Crystal record: ZnBiBr (Cmcm)

ZnBiBr was built from ZnSbI (P21/m; itself a constructed crystal) by replacing Sb by Bi, then replacing I by Br.

Method
Our DFT code relaxed the cell in r2SCAN+D3(BJ), with our DFT code's soft PAW datasets, plane waves to 500 eV, Gaussian smearing of 0.1 eV. A copy was also relaxed with the hybrid HSE06+D3(BJ) (our DFT code) and rVV10 (our DFT code).

Computing times, on virtual CPUs of a shared AMD EPYC server
Method | k-points | One run
r2SCAN+D3(BJ) (our DFT code) | 7×8×7 | 74 s on 1 CPU
rVV10 (our DFT code) | 7×8×7 | 51 s on 1 CPU
r2SCAN+D3(BJ)-ATM (our DFT code) | 7×8×7 | 37 s on 1 CPU
MN15 (VASP) | 4×5×4 | not given
HSE06+D3(BJ) (our DFT code) | 7×8×7 | 43 s on 8 CPUs
One run is the wall time to compute the 6-atom cell from scratch, at fixed geometry with those k-points, plus any analysis of its bands, orbitals and charges, which differs between methods.

Spin-orbit coupling is left out of the properties listed below, though the crystal holds Bi. The formation energy's elemental references include the Br2 molecule. HSE06+D3(BJ) (our DFT code): In tests on layered crystals, this functional made a layer's own lattice about 1% too small, and put the layers about 3% too close.

Structure
Orthorhombic, Cmcm (No. 63), with a = 4.841 Å, b = 18.414 Å, c = 4.182 Å
Zn 4c (0, 0.1212, 3/4)
Bi 4c (0, 0.4437, 1/4)
Br 4c (0, 0.1959, 1/4)

Properties
Band gap (eV): r2SCAN+D3(BJ) gives 0.11, HSE06+D3(BJ) gives 0.48, rVV10 gives 0.00
Formation energy (eV/atom): r2SCAN+D3(BJ) gives −0.489, HSE06+D3(BJ) gives −0.462, rVV10 gives −0.462
Volume per atom (Å³): r2SCAN+D3(BJ) gives 31.07, HSE06+D3(BJ) gives 29.92, rVV10 gives 32.33
Bulk modulus (GPa): HSE06+D3(BJ) gives 25

The r2SCAN+D3(BJ) gap is so narrow that the bands may be crossed or inverted. MN15 typically makes a semiconductor's gap 1.1 eV too wide. The hybrid MN15 in the program VASP disagrees on the band gap, giving 1.41 eV. The machine-learned potential SevenNet-l3i5+D3(BJ) disagrees on the formation energy, giving −0.330 eV/atom.

Stability
At 0 K, r2SCAN+D3(BJ) finds no imaginary vibration at the zone centre, though rVV10 finds a vibration that is very soft or unstable.